Relaxed structures from a DFT study of the reaction Si-H + H2S → Si-SH + H2 of one molecule with one Si-H bond in hydrogenated amorphous silicon carbonitride (SiCN:H) with 39% H (modelled as Si36N22C28H54)

They can include metastable forms, forms that only their symmetry keeps from distorting, and reference structures, such as a clean host or a free molecule. Many lattices were held, and may come from another functional. Learned potentials proposed many of the starting structures, and made any amorphous part.

A cell of the film with the gas or its products, at a minimum along the reaction's path (28 C, 56 H, 22 N, 1 S and 36 Si atoms), relaxed in r2SCAN+rVV10:
143
Lattice="11.2074 -0.1609 0 -0.1613 11.5685 -0.4409 -0.002 -0.445 11.0987" pbc="T T T"
C 5.541 8.277 -0.21
Si 3.741 2.07 0.03
C 1.055 7.986 -0.006
N 8.136 6.748 0.214
N 3.34 3.758 0.266
H 0.13 8.515 0.266
N 6.541 10.884 0.301
C 5.637 2.32 0.385
Si 4.655 6.778 0.432
Si 7.461 5.19 0.57
N 5.712 5.383 0.712
H 10.069 10.534 0.733
H 6.264 0.221 0.784
H 1.629 7.793 0.894
N 9.061 10.476 0.854
Si 2.888 10.968 0.911
H 8.572 7.226 0.999
Si 4.884 3.922 1.111
Si 5.803 9.567 1.06
H 5.915 1.747 1.28
N 3.228 1.131 1.388
H 0.658 11.2 1.474
N 4.303 10.151 1.73
H 0.459 2.024 1.885
H 3.119 8.008 1.917
C 3.737 7.115 1.994
C 1.44 10.675 2.03
N 7.065 9.019 2.09
H 1.152 9.621 2.116
H 9.201 4.535 2.243
C 8.105 4.581 2.214
H 3.094 6.253 2.198
H 7.73 3.568 2.418
Si 8.573 9.79 2.408
H 0.864 4.558 2.502
H 6.907 8.169 2.627
H 9.509 8.672 2.725
H 10.451 10.798 2.668
C 4.309 3.551 2.824
H 4.401 7.261 2.842
Si 3.524 1.852 2.992
H 7.767 5.224 3.036
H 3.598 4.34 3.099
Si 0.521 2.392 3.325
H 5.786 1.149 3.377
N 0.578 4.109 3.367
Si 4.489 10.644 3.397
H 5.109 3.577 3.566
H 1.398 6.986 3.63
C 4.828 0.882 3.844
Si 1.627 11.319 3.779
H 9.452 1.994 3.873
H 5.796 7.374 3.912
N 8.496 10.765 3.96
C 2.034 1.651 4.142
N 10.335 1.583 4.18
H 3.949 6.026 4.227
N 3.001 10.438 4.308
Si 10.25 -0.143 4.38
N 5.834 10.001 4.358
H 7.197 1.834 4.729
C 1.381 6.679 4.687
H 9.453 4.053 4.949
Si 0.572 4.984 4.861
H 9.516 5.817 4.936
N 0.256 11.067 4.882
H 5.129 4.63 5
Si 5.735 8.378 5.007
Si 7.145 11.002 5.068
H 0.781 7.43 5.208
Si 3.166 6.704 5.256
H 8.157 8.091 5.346
C 9.979 4.919 5.365
H 10.381 8.65 5.511
C 6.887 1.289 5.63
Si 5.029 1.204 5.659
C 4.029 8.297 5.825
Si 2.238 2.446 5.884
Si 3.422 10.097 5.942
N 1.546 4.053 5.976
C 7.302 7.862 5.992
H 10.224 8.076 5.962
H 7.303 4.499 6.068
H 7.23 6.77 6.098
Si 4.877 4.308 6.42
H 9.806 4.941 6.442
C 4.046 2.569 6.486
H 9.544 1.854 6.595
N 4.706 -0.165 6.766
H 0.205 2.079 6.939
C 6.721 4.093 6.907
C 3.633 5.742 6.894
Si 0.766 -0.205 7.04
C 7.325 10.583 6.955
C 1.162 1.592 7.176
Si 7.255 2.287 7.158
C 2.086 10.346 7.216
Si 2.047 4.899 7.408
H 1.643 9.357 7.375
Si 4.169 7.443 7.461
C 9.007 1.814 7.551
Si 7.191 8.79 7.608
H 10.206 9.671 7.627
C 10.372 10.752 7.726
H 6.999 4.689 7.784
S 0.566 6.412 7.848
Si 5.887 -0.237 8.054
N 5.665 8.061 8.079
Si 8.862 0.062 8.265
Si 4.474 2.203 8.312
H 9.553 2.418 8.287
C 6.178 1.534 8.496
H 11.049 5.431 8.628
H 10.826 10.869 8.727
N 2.052 3.867 8.81
N 3.263 8.082 8.848
Si 2.997 10.956 8.826
Si 1.611 2.168 8.87
H 0.686 8.92 8.926
N 4.667 3.798 8.968
C 4.813 10.53 9.025
H 6.955 6.175 9.194
H 5.584 4.039 9.332
H 9.133 8.518 9.262
C 3.169 1.249 9.396
H 7.988 3.997 9.382
Si 4.816 8.723 9.422
C 8.058 8.748 9.364
H 3.257 6.558 9.702
H 0.492 1.974 9.838
Si 1.841 8.59 9.768
Si 3.317 4.257 9.937
C 8.39 0.384 10.102
Si 7.012 1.801 10.165
Si 7.226 7.254 10.18
H 5.192 -0.416 10.335
C 7.938 3.472 10.344
N 3.45 5.846 10.411
N 2.447 10.134 10.356
H 9.298 0.848 10.529
H 8.993 3.24 10.572
Si 8.022 10.313 10.568
H 0.771 6.573 10.674

A cell of the film after the reaction, with the volatile product taken out (28 C, 54 H, 22 N, 1 S and 36 Si atoms), relaxed in r2SCAN+rVV10:
141
Lattice="11.2074 -0.1609 0 -0.1613 11.5685 -0.4409 -0.002 -0.445 11.0987" pbc="T T T"
C 5.545 8.277 -0.212
Si 3.746 2.071 0.029
C 1.068 7.992 0.005
N 8.142 6.748 0.212
N 3.347 3.758 0.268
H 0.141 8.518 0.275
N 6.544 10.886 0.297
C 5.644 2.319 0.382
Si 4.66 6.777 0.432
Si 7.468 5.189 0.565
N 5.718 5.383 0.708
H 10.071 10.541 0.734
H 6.268 0.224 0.782
H 1.647 7.811 0.905
N 9.064 10.478 0.853
Si 2.891 10.972 0.91
H 8.579 7.226 0.997
Si 4.892 3.922 1.11
Si 5.805 9.57 1.057
H 5.922 1.747 1.278
N 3.232 1.134 1.388
H 0.661 11.213 1.474
N 4.305 10.153 1.727
H 0.467 2.052 1.883
H 3.14 8.01 1.935
C 3.749 7.11 1.999
C 1.442 10.683 2.028
N 7.066 9.021 2.088
H 1.15 9.63 2.113
H 9.206 4.534 2.241
C 8.111 4.579 2.209
H 3.097 6.252 2.197
H 7.736 3.564 2.41
Si 8.575 9.79 2.407
H 0.821 4.582 2.516
H 6.91 8.169 2.621
H 9.506 8.667 2.723
H 10.45 10.781 2.669
C 4.319 3.552 2.824
H 4.418 7.238 2.846
Si 3.527 1.856 2.992
H 7.77 5.219 3.032
H 3.61 4.342 3.099
Si 0.523 2.401 3.328
H 5.786 1.149 3.376
N 0.574 4.12 3.386
Si 4.49 10.643 3.396
H 5.119 3.575 3.567
H 1.35 7.019 3.673
C 4.829 0.881 3.843
Si 1.63 11.322 3.778
H 9.454 1.98 3.86
H 5.809 7.362 3.922
N 8.496 10.765 3.96
C 2.036 1.657 4.143
N 10.338 1.574 4.169
H 3.879 6.019 4.225
N 3.002 10.437 4.307
Si 10.254 -0.152 4.378
N 5.835 9.999 4.356
H 7.197 1.836 4.726
C 1.336 6.706 4.729
Si 0.554 4.99 4.882
H 9.491 5.792 4.928
N 0.261 11.062 4.878
H 9.445 4.027 4.993
H 5.118 4.651 5
Si 5.748 8.377 5.009
Si 7.144 11.004 5.065
Si 3.137 6.715 5.27
H 0.722 7.444 5.258
C 9.96 4.911 5.384
H 8.197 8.129 5.361
C 6.886 1.291 5.627
Si 5.028 1.208 5.657
C 4.036 8.297 5.825
Si 2.235 2.45 5.886
Si 3.425 10.099 5.941
N 1.538 4.057 5.986
C 7.334 7.875 5.993
H 7.296 4.501 6.06
H 7.282 6.782 6.088
Si 4.87 4.316 6.418
C 4.044 2.574 6.484
H 9.787 4.965 6.459
H 9.543 1.852 6.587
N 4.704 -0.16 6.764
H 0.203 2.075 6.944
C 6.717 4.095 6.901
C 3.622 5.746 6.902
Si 0.767 -0.211 7.033
C 7.317 10.585 6.953
C 1.16 1.588 7.178
Si 7.256 2.289 7.154
C 2.088 10.345 7.216
Si 2.038 4.901 7.421
H 1.648 9.355 7.377
C 9.009 1.81 7.544
Si 4.171 7.444 7.463
H 10.155 9.644 7.468
Si 7.194 8.794 7.61
C 10.353 10.707 7.676
H 6.997 4.693 7.777
S 0.554 6.409 7.871
Si 5.885 -0.233 8.051
N 5.669 8.059 8.077
Si 8.862 0.056 8.254
Si 4.476 2.207 8.311
H 9.557 2.412 8.279
C 6.179 1.538 8.494
H 11.052 5.428 8.664
H 10.791 10.71 8.69
N 2.05 3.864 8.818
Si 3 10.958 8.825
Si 1.612 2.163 8.873
N 3.267 8.084 8.85
H 0.689 8.918 8.931
N 4.667 3.802 8.966
C 4.815 10.53 9.023
H 6.961 6.176 9.193
H 5.584 4.044 9.329
H 9.135 8.522 9.256
C 3.173 1.251 9.395
H 7.994 3.997 9.376
Si 4.821 8.724 9.421
C 8.061 8.751 9.363
H 3.26 6.559 9.704
H 0.492 1.959 9.839
Si 1.846 8.592 9.771
Si 3.318 4.258 9.94
C 8.398 0.382 10.094
Si 7.018 1.801 10.16
Si 7.231 7.256 10.179
H 5.196 -0.416 10.333
C 7.945 3.472 10.339
N 3.452 5.847 10.414
N 2.449 10.138 10.356
H 9.308 0.846 10.518
H 9 3.241 10.565
Si 8.026 10.314 10.566
H 0.79 6.574 10.694

A cell of the film after the reaction, with the volatile product taken out (28 C, 54 H, 22 N, 1 S and 36 Si atoms), relaxed in r2SCAN+rVV10:
141
Lattice="11.2074 -0.1609 0 -0.1613 11.5685 -0.4409 -0.002 -0.445 11.0987" pbc="T T T"
C 5.545 8.276 -0.21
Si 3.747 2.07 0.029
C 1.077 7.995 0.014
N 8.142 6.745 0.215
N 3.349 3.757 0.265
H 0.151 8.522 0.29
N 6.542 10.884 0.296
C 5.645 2.318 0.383
Si 4.658 6.776 0.431
Si 7.464 5.185 0.558
N 5.717 5.381 0.705
H 10.07 10.548 0.739
H 6.269 0.223 0.785
H 1.662 7.815 0.909
N 9.063 10.48 0.857
Si 2.891 10.973 0.912
H 8.571 7.222 1.005
Si 4.891 3.921 1.11
Si 5.805 9.569 1.058
H 5.921 1.746 1.278
N 3.231 1.135 1.389
H 0.662 11.221 1.476
N 4.304 10.153 1.729
H 0.46 2.062 1.886
C 3.751 7.102 2.001
H 3.153 8.01 1.95
C 1.441 10.688 2.029
N 7.066 9.021 2.089
H 1.145 9.636 2.113
H 9.193 4.519 2.241
C 8.097 4.556 2.199
H 3.091 6.249 2.193
H 7.73 3.535 2.38
Si 8.576 9.788 2.41
H 0.656 4.601 2.504
H 6.907 8.17 2.625
H 9.504 8.663 2.724
H 10.448 10.769 2.673
C 4.317 3.554 2.824
H 4.427 7.213 2.845
Si 3.527 1.858 2.993
H 7.741 5.18 3.028
H 3.602 4.341 3.094
Si 0.526 2.403 3.333
H 5.785 1.15 3.377
N 0.603 4.118 3.394
Si 4.49 10.644 3.397
H 5.115 3.581 3.568
H 1.359 7.033 3.676
C 4.828 0.882 3.843
Si 1.631 11.323 3.781
H 9.457 1.979 3.862
H 5.809 7.364 3.924
N 8.496 10.761 3.964
C 2.037 1.658 4.146
N 10.34 1.568 4.17
H 3.882 6.019 4.228
N 3.002 10.437 4.308
Si 10.254 -0.156 4.379
N 5.835 9.999 4.357
H 9.454 5.563 4.588
H 7.197 1.835 4.727
C 1.344 6.717 4.731
Si 0.562 5.004 4.88
N 0.262 11.061 4.879
H 5.12 4.652 5.003
Si 5.75 8.377 5.011
Si 7.144 11.003 5.067
H 9.528 3.948 5.3
C 9.964 4.952 5.344
Si 3.142 6.719 5.272
H 0.731 7.453 5.265
H 8.2 8.121 5.363
C 6.886 1.29 5.628
Si 5.027 1.208 5.657
C 4.04 8.299 5.829
Si 2.233 2.453 5.888
Si 3.426 10.099 5.942
N 1.531 4.061 5.988
C 7.334 7.873 5.995
H 7.298 4.499 6.06
H 7.278 6.78 6.09
H 9.754 5.383 6.323
Si 4.871 4.316 6.421
C 4.043 2.575 6.484
H 9.544 1.838 6.587
N 4.703 -0.159 6.765
H 0.202 2.075 6.945
C 6.72 4.094 6.902
C 3.623 5.747 6.903
Si 0.768 -0.212 7.034
C 7.317 10.584 6.955
C 1.16 1.588 7.178
Si 7.256 2.288 7.155
C 2.088 10.345 7.218
Si 2.039 4.902 7.422
H 1.648 9.355 7.379
C 9.009 1.806 7.545
Si 4.172 7.444 7.466
H 10.156 9.643 7.467
Si 7.195 8.792 7.612
C 10.353 10.706 7.677
H 7.001 4.692 7.777
S 0.561 6.407 7.892
Si 5.885 -0.235 8.052
N 5.671 8.057 8.081
Si 8.861 0.053 8.256
Si 4.475 2.206 8.31
H 9.56 2.409 8.276
C 6.179 1.536 8.494
H 11.041 5.405 8.647
H 10.792 10.707 8.69
N 2.053 3.862 8.816
Si 3 10.957 8.826
Si 1.612 2.162 8.873
N 3.268 8.085 8.852
H 0.69 8.917 8.937
N 4.668 3.802 8.963
C 4.816 10.529 9.024
H 6.963 6.174 9.196
H 5.585 4.042 9.328
H 9.137 8.521 9.26
C 3.174 1.249 9.395
H 7.996 3.991 9.368
Si 4.822 8.723 9.423
C 8.062 8.749 9.367
H 3.261 6.558 9.702
H 0.492 1.96 9.839
Si 1.849 8.592 9.776
Si 3.32 4.257 9.938
C 8.398 0.38 10.096
Si 7.017 1.799 10.159
Si 7.231 7.254 10.182
H 5.196 -0.416 10.333
C 7.944 3.47 10.333
N 3.453 5.847 10.411
N 2.45 10.14 10.358
H 9.307 0.845 10.519
H 8.999 3.239 10.562
Si 8.026 10.313 10.569
H 0.796 6.577 10.704

A cell of the film with the gas or its products, at a minimum along the reaction's path (28 C, 56 H, 22 N, 1 S and 36 Si atoms), relaxed in r2SCAN+rVV10:
143
Lattice="11.5693 0.2679 -0.4327 0.2692 11.4984 0.0281 -0.4302 0.0328 11.6362" pbc="T T T"
C 7.824 11.126 0.089
Si 8.761 1.049 0.29
H 8.212 3.465 0.259
C 5.286 6.95 0.268
N 4.901 3.041 0.368
H 0.345 3.511 0.546
H 0.416 5.401 0.571
H 11.344 8.515 0.701
H 3.498 9.802 0.681
C 0.13 2.467 0.756
Si 3.354 3.728 0.925
C 7.956 2.659 0.966
H 6.095 6.844 0.998
H 4.745 10.869 1.048
H 10.963 2.761 1.125
Si 3.602 6.841 1.051
C 0.662 8.894 1.108
C 5.007 0.31 1.208
Si 1.709 1.557 1.169
Si 0.288 10.727 1.176
C 10.11 0.353 1.536
Si 6.214 3.133 1.533
Si 6.94 11.079 1.795
N 1.728 11.467 1.824
H 10.654 1.245 1.876
H 8.524 2.911 1.881
H 6.36 4.566 1.912
C 3.299 5.248 1.943
C 2.849 2.452 2.25
H 3.938 9.002 2.298
S 8.677 6.667 2.42
H 11.509 6.884 2.378
H 4.218 5.099 2.54
C 3.4 8.062 2.475
H 6.063 8.922 2.512
Si 4.256 1.286 2.583
Si 1.578 8.474 2.691
N 7.727 0.421 2.942
H 7.43 6.589 2.924
H 8.845 7.914 2.903
N 6.333 9.828 2.891
N 5.658 2.264 2.955
Si 9.623 11.313 3.21
H 9.577 9.827 3.282
Si 2.051 5.505 3.411
C 0.842 6.915 3.354
Si 2.063 11.357 3.504
H 5.551 6.782 3.633
N 1.401 9.801 3.803
C 3.599 0.106 3.892
Si 2.03 2.681 3.889
N 1.083 4.132 3.895
Si 6.815 1.483 3.974
Si 4.218 7.344 4.031
N 0.982 1.286 4.119
H 7.296 3.658 4.224
Si 5.318 10.397 4.231
H 0.546 7.037 4.405
N 7.666 2.803 4.64
N 3.271 5.94 4.634
N 10.21 0.258 4.745
H 10.727 5.755 4.694
H 1.12 9.518 4.73
Si 11.317 1.609 4.882
N 10.443 3.112 4.9
H 5.386 4.446 4.942
C 5.863 0.401 5.138
C 4.69 8.823 5.149
Si -0.074 4.243 5.237
H 9.527 8.625 5.274
Si 4.108 1.08 5.446
C 3.175 2.793 5.423
Si 4.006 4.554 5.483
H 8.553 5.62 5.512
H 3.813 9.129 5.739
Si 8.901 3.165 5.774
H 8.297 9.771 5.82
H 5.454 8.475 5.862
H 6.473 0.237 6.035
C 9.278 9.345 6.062
H 1.474 10.165 6.217
Si 10.598 10.656 6.211
C 8.612 4.914 6.348
H 0.736 8.542 6.3
N 0.89 4.225 6.68
C 0.735 9.547 6.748
N 0.685 1.465 6.781
H 1.437 5.075 6.822
N 3.767 0.306 6.939
Si 1.855 2.794 6.858
H 7.658 4.953 6.89
H 9.399 5.26 7.028
H 9.187 8.788 7.001
H 4.473 10.883 7.004
N 8.47 2.131 7.16
N 4.021 4.958 7.162
H 7.51 2.475 7.306
H 4.138 5.93 7.428
H 5.445 2.912 7.947
H 7.147 11.017 7.939
C 10.574 11.529 7.9
Si 0.276 0.863 8.335
H 2.828 8.667 8.296
Si 8.754 0.956 8.403
Si 4.27 3.742 8.366
Si 1.609 9.527 8.396
Si 3.243 0.798 8.487
C 2.764 2.634 8.471
H 0.664 6.104 8.708
N 7.7 11.362 8.72
H 11.187 5.027 8.764
C 1.996 11.287 8.88
H 10.785 6.704 9.221
H 9.219 8.642 9.162
H 5.522 1.131 9.308
Si 10.848 10.38 9.425
N 0.133 2.191 9.513
C 0.033 5.721 9.515
H 4.608 4.411 9.638
N 0.56 8.911 9.664
C 4.615 0.723 9.761
H 6.601 9.31 9.847
Si 1.73 2.717 10.039
C 9.349 9.389 9.961
H 5.114 11.164 9.993
H 8.465 2.694 10.069
Si 7.723 10.26 10.102
C 8.94 1.705 10.161
Si 10.742 1.861 10.427
H 3.513 9.482 10.628
Si 1.85 11.29 10.71
H 9.606 8.82 10.86
N 1.946 4.097 11.102
Si 0.983 5.55 11.094
C -0.013 11.315 11.077
H 6.294 0.208 11.227
C 2.256 1.401 11.245
H 4.977 6.186 11.161
Si 1.301 8.544 11.227
C 2.694 9.75 11.306
Si 4.093 1.423 11.419
N 1.932 6.954 11.435
H 4.993 7.94 11.389

A cell of the film with the gas or its products, at a minimum along the reaction's path (28 C, 56 H, 22 N, 1 S and 36 Si atoms), relaxed in r2SCAN+rVV10:
143
Lattice="11.5693 0.2679 -0.4327 0.2692 11.4984 0.0281 -0.4302 0.0328 11.6362" pbc="T T T"
C 7.845 11.11 0.077
Si 8.786 1.028 0.279
H 8.24 3.445 0.258
C 5.318 6.938 0.271
N 4.926 3.022 0.357
H 0.369 3.493 0.534
H 0.44 5.385 0.544
C 0.153 2.449 0.744
H 11.366 8.496 0.689
H 3.519 9.785 0.67
Si 3.378 3.71 0.913
C 7.98 2.637 0.961
Si 3.626 6.823 1.042
H 6.117 6.865 1.017
H 4.764 10.852 1.027
H 10.987 2.742 1.114
C 0.684 8.873 1.096
C 5.027 0.291 1.192
Si 1.732 1.538 1.156
Si 0.311 10.706 1.164
C 10.133 0.333 1.525
Si 6.237 3.109 1.524
Si 6.96 11.064 1.78
N 1.751 11.447 1.811
H 10.677 1.225 1.865
H 8.544 2.882 1.88
H 6.382 4.544 1.907
C 3.323 5.23 1.932
C 2.872 2.432 2.237
H 3.935 8.993 2.289
H 11.525 6.872 2.369
H 5.923 8.989 2.409
H 4.24 5.081 2.53
C 3.418 8.043 2.466
Si 4.276 1.264 2.57
H 7.723 6.152 2.584
S 8.69 7.088 2.617
Si 1.594 8.45 2.68
N 7.747 0.387 2.936
N 5.681 2.237 2.944
N 6.343 9.8 2.867
H 7.838 8.065 3.002
Si 9.649 11.283 3.198
C 0.862 6.891 3.342
H 9.613 9.8 3.269
Si 2.071 5.485 3.399
Si 2.082 11.336 3.492
H 5.572 6.76 3.622
N 1.419 9.78 3.79
Si 2.051 2.659 3.876
N 1.103 4.109 3.877
C 3.888 11.584 3.907
Si 6.837 1.454 3.963
Si 4.244 7.322 4.019
N 1.004 1.265 4.107
Si 5.334 10.378 4.222
H 7.255 3.631 4.272
H 0.565 7.016 4.393
N 7.685 2.777 4.627
N 3.29 5.918 4.623
H 10.735 5.725 4.66
H 1.124 9.502 4.714
N 10.501 11.734 4.763
Si 11.338 1.586 4.87
N 10.462 3.087 4.883
H 5.405 4.424 4.93
C 5.883 0.374 5.127
C 4.707 8.804 5.137
Si -0.057 4.219 5.217
H 9.511 8.625 5.248
Si 4.127 1.059 5.433
C 3.195 2.772 5.41
Si 4.025 4.534 5.47
H 8.582 5.607 5.52
H 3.831 9.109 5.728
Si 8.922 3.14 5.761
H 5.474 8.458 5.848
H 8.308 9.77 5.851
H 6.491 0.211 6.024
C 9.292 9.33 6.058
H 1.493 10.14 6.202
Si 10.617 10.633 6.202
C 8.636 4.886 6.344
H 0.754 8.518 6.292
N 0.907 4.205 6.661
C 0.755 9.524 6.737
N 0.704 1.445 6.769
Si 1.873 2.775 6.844
H 1.454 5.056 6.799
N 3.787 0.287 6.927
H 7.684 4.924 6.889
H 9.427 5.212 7.03
H 9.221 8.756 6.988
H 4.493 10.864 6.993
N 4.042 4.939 7.148
N 8.496 2.109 7.151
H 7.54 2.463 7.304
H 4.158 5.911 7.414
H 5.466 2.894 7.938
H 7.172 10.994 7.929
C 10.597 11.508 7.89
Si 0.297 0.843 8.324
H 2.851 8.649 8.285
Si 8.777 0.933 8.393
Si 4.29 3.724 8.354
Si 1.631 9.508 8.384
Si 3.263 0.78 8.474
C 2.784 2.616 8.457
H 11.237 5.013 8.728
H 0.718 6.093 8.688
N 7.722 11.341 8.711
C 2.018 11.268 8.868
H 10.829 6.688 9.186
H 9.242 8.621 9.157
H 5.544 1.113 9.293
Si 10.871 10.36 9.415
N 0.154 2.174 9.5
C 0.079 5.705 9.487
H 4.626 4.394 9.626
C 4.637 0.707 9.746
N 0.584 8.893 9.654
H 6.623 9.289 9.839
Si 1.751 2.699 10.026
C 9.372 9.369 9.954
H 5.135 11.148 9.979
H 8.485 2.674 10.058
Si 7.746 10.24 10.092
C 8.962 1.685 10.15
Si 10.764 1.842 10.415
H 3.537 9.464 10.617
Si 1.872 11.272 10.697
H 9.626 8.803 10.857
N 1.972 4.078 11.089
Si 1.014 5.533 11.075
C 0.01 11.297 11.066
H 6.319 0.195 11.211
C 2.278 1.383 11.231
H 5.031 6.158 11.186
Si 1.325 8.525 11.216
C 2.717 9.732 11.294
Si 4.115 1.406 11.404
N 1.962 6.936 11.421
H 5.015 7.917 11.369

A cell of the film with the gas or its products, at a minimum along the reaction's path (28 C, 56 H, 22 N, 1 S and 36 Si atoms), relaxed in r2SCAN+rVV10:
143
Lattice="11.5693 0.2679 -0.4327 0.2692 11.4984 0.0281 -0.4302 0.0328 11.6362" pbc="T T T"
C 7.85 11.113 0.014
Si 8.794 1.029 0.203
H 8.253 3.441 0.16
C 5.343 6.94 0.167
N 4.924 3.03 0.267
H 0.359 3.499 0.451
H 0.456 5.407 0.494
H 11.417 8.49 0.636
H 3.536 9.801 0.602
C 0.15 2.454 0.667
Si 3.384 3.721 0.831
C 7.99 2.638 0.867
H 6.144 6.801 0.901
H 10.986 2.745 1.039
Si 3.666 6.828 0.971
C 0.725 8.88 1.038
H 4.773 10.874 0.971
C 5.033 0.318 1.119
Si 1.736 1.553 1.081
Si 0.325 10.71 1.098
Si 6.248 3.133 1.421
C 10.139 0.332 1.454
Si 6.966 11.102 1.719
N 1.76 11.464 1.739
H 10.681 1.226 1.794
H 8.547 2.894 1.787
H 6.406 4.565 1.762
C 3.347 5.237 1.853
C 2.871 2.454 2.16
H 3.994 8.99 2.23
H 11.552 6.906 2.35
H 4.264 5.074 2.446
C 3.484 8.037 2.414
H 5.944 9.036 2.352
Si 4.287 1.304 2.491
Si 1.65 8.465 2.621
N 6.342 9.854 2.813
N 7.755 0.432 2.868
N 5.691 2.28 2.857
Si 9.645 11.296 3.128
H 9.575 9.812 3.194
Si 2.107 5.498 3.325
C 0.908 6.916 3.298
Si 2.097 11.363 3.417
H 6.869 7.827 3.731
N 1.466 9.797 3.724
C 3.626 0.135 3.801
Si 2.052 2.677 3.803
N 1.116 4.135 3.806
S 6.313 6.597 3.798
Si 6.841 1.506 3.89
N 1.004 1.283 4.031
Si 4.283 7.355 4.014
H 7.337 3.687 4.147
Si 5.329 10.434 4.157
H 0.649 7.044 4.359
N 3.349 5.92 4.54
N 7.689 2.824 4.564
H 10.726 5.734 4.568
H 1.177 9.518 4.649
N 10.511 11.735 4.689
Si 11.34 1.594 4.795
N 10.467 3.097 4.804
H 5.408 4.324 4.924
C 5.884 0.429 5.059
Si -0.055 4.231 5.138
C 4.62 8.898 5.087
H 9.525 8.636 5.155
C 3.177 2.79 5.348
Si 4.123 1.095 5.364
Si 4.034 4.526 5.422
H 3.678 9.25 5.534
H 8.598 5.623 5.566
Si 8.933 3.145 5.7
H 8.316 9.756 5.79
H 5.283 8.595 5.91
H 6.491 0.265 5.957
C 9.306 9.323 5.979
H 1.5 10.157 6.141
Si 10.627 10.634 6.127
H 0.774 8.528 6.212
C 8.686 4.869 6.354
N 0.894 4.222 6.59
N 0.697 1.453 6.699
H 1.448 5.067 6.736
C 0.766 9.529 6.667
N 3.773 0.303 6.845
Si 1.86 2.788 6.776
H 7.753 4.888 6.93
H 9.251 8.733 6.9
H 4.458 10.871 6.899
H 9.5 5.167 7.026
N 8.487 2.069 7.052
N 4.018 4.956 7.094
H 7.516 2.392 7.174
H 4.225 5.919 7.342
H 6.76 7.168 7.422
C 10.604 11.5 7.82
H 5.459 2.909 7.868
H 7.183 10.962 7.861
H 6.561 7.443 8.087
H 2.863 8.654 8.214
Si 0.298 0.843 8.252
Si 8.779 0.918 8.316
Si 4.282 3.737 8.291
Si 1.642 9.511 8.315
Si 3.262 0.792 8.397
C 2.777 2.627 8.385
H 0.713 6.101 8.631
N 7.727 11.323 8.641
H 11.232 5.028 8.69
C 2.022 11.273 8.796
H 10.829 6.708 9.132
H 9.245 8.615 9.096
H 5.546 1.126 9.214
Si 10.881 10.356 9.347
N 0.153 2.174 9.428
C 0.077 5.724 9.437
H 4.623 4.399 9.565
N 0.6 8.894 9.589
C 4.639 0.716 9.666
H 6.631 9.284 9.795
C 9.382 9.365 9.891
H 5.138 11.156 9.896
Si 1.748 2.708 9.953
H 8.485 2.663 9.976
Si 7.755 10.237 10.034
C 8.965 1.677 10.069
Si 10.765 1.839 10.341
H 3.562 9.485 10.55
Si 1.879 11.279 10.626
H 9.649 8.802 10.792
N 1.968 4.088 11.016
Si 1.025 5.55 11.017
H 5.013 6.195 11.036
C 0.017 11.295 10.997
H 6.324 0.194 11.141
Si 1.353 8.534 11.149
C 2.279 1.393 11.156
C 2.738 9.746 11.224
Si 4.117 1.416 11.324
H 5.052 7.943 11.313
N 1.986 6.946 11.361
